Relaxed crystal structures

Bi3O2S3 (C2/m), relaxed in r2SCAN+rVV10:
{"group": "I2/m", "cell": {"a": 3.939, "b": 3.937, "c": 42.332, "beta": 91.47}, "sites": [["Bi", "4i", 0.9151, 0, 0.0554], ["Bi", "4i", 0.9892, 0, 0.2061], ["Bi", "4i", 0.0536, 0, 0.3851], ["O", "4i", 0.9478, 0.5, 0.0851], ["O", "4i", 0.446, 0, 0.0852], ["S", "4i", 0.9673, 0, 0.147], ["S", "4i", 0.0101, 0, 0.2852], ["S", "4i", 0.0601, 0, 0.4764]]}

CaLaGa3S7 (P21), relaxed in r2SCAN+rVV10:
{"group": "P2_1", "cell": {"a": 6.201, "b": 9.527, "c": 9.586, "beta": 88.9}, "sites": [["Ca", "2a", 0.0377, 0, 0.422], ["La", "2a", -0.0034, 0.2975, 0.1027], ["Ga", "2a", 0.4529, 0.4954, 0.8991], ["Ga", "2a", 0.4625, 0.7926, 0.5984], ["Ga", "2a", 0.5082, 0.1466, 0.7576], ["S", "2a", 0.1833, 0.2925, 0.3917], ["S", "2a", 0.1917, 0.0018, 0.1081], ["S", "2a", 0.2737, 0.9822, 0.6832], ["S", "2a", 0.2476, 0.5734, 0.086], ["S", "2a", 0.2697, 0.2949, 0.8549], ["S", "2a", 0.273, 0.742, 0.4039], ["S", "2a", 0.2973, 0.6214, 0.7274]]}

CaLaGa3S7 (Cmm2), relaxed in r2SCAN+rVV10:
{"group": "Cmm2", "cell": {"a": 13.457, "b": 13.592, "c": 6.189}, "sites": [["Ca", "4d", 0.3472, 0, 0.515], ["La", "4e", 0, 0.1577, 0.4814], ["Ga", "4c", 0.25, 0.25, -0.0131], ["Ga", "4d", 0.1535, 0, 0.9495], ["Ga", "4e", 0, 0.3525, 0.0395], ["S", "8f", 0.2113, 0.1296, 0.7519], ["S", "8f", 0.3692, 0.2125, 0.2278], ["S", "4d", 0.1428, 0, 0.3049], ["S", "4e", 0, 0.3566, 0.6847], ["S", "2a", 0, 0, 0.7936], ["S", "2b", 0, 0.5, 0.2065]]}

PrSmS3 (Pnma), relaxed in r2SCAN+rVV10:
{"group": "Pnma", "cell": {"a": 7.455, "b": 4.042, "c": 15.553}, "sites": [["Pr", "4c", 0.1432, 0.25, 0.2022], ["Sm", "4c", 0.2668, 0.25, 0.9561], ["S", "4c", 0.01, 0.25, 0.3929], ["S", "4c", 0.1479, 0.25, 0.7828], ["S", "4c", 0.3742, 0.25, 0.564]]}

PrSmS3 (R-3), relaxed in r2SCAN+rVV10:
{"group": "R-3", "cell": {"a": 7.142, "c": 18.813}, "sites": [["Pr", "6c", 0, 0, 0.3565], ["Sm", "6c", 0, 0, 0.1487], ["S", "18f", 0.3009, 0.0097, 0.2496]]}

CsLa2AgS4 (Cmcm), relaxed in r2SCAN+rVV10:
{"group": "Cmcm", "cell": {"a": 4.27, "b": 14.439, "c": 14.581}, "sites": [["Cs", "4c", 0, 0.1108, 0.25], ["Ag", "4c", 0, 0.8351, 0.25], ["La", "8f", 0, 0.3674, 0.0621], ["S", "4a", 0, 0, 0], ["S", "4c", 0, 0.4293, 0.25], ["S", "8f", 0, 0.2589, 0.6032]]}
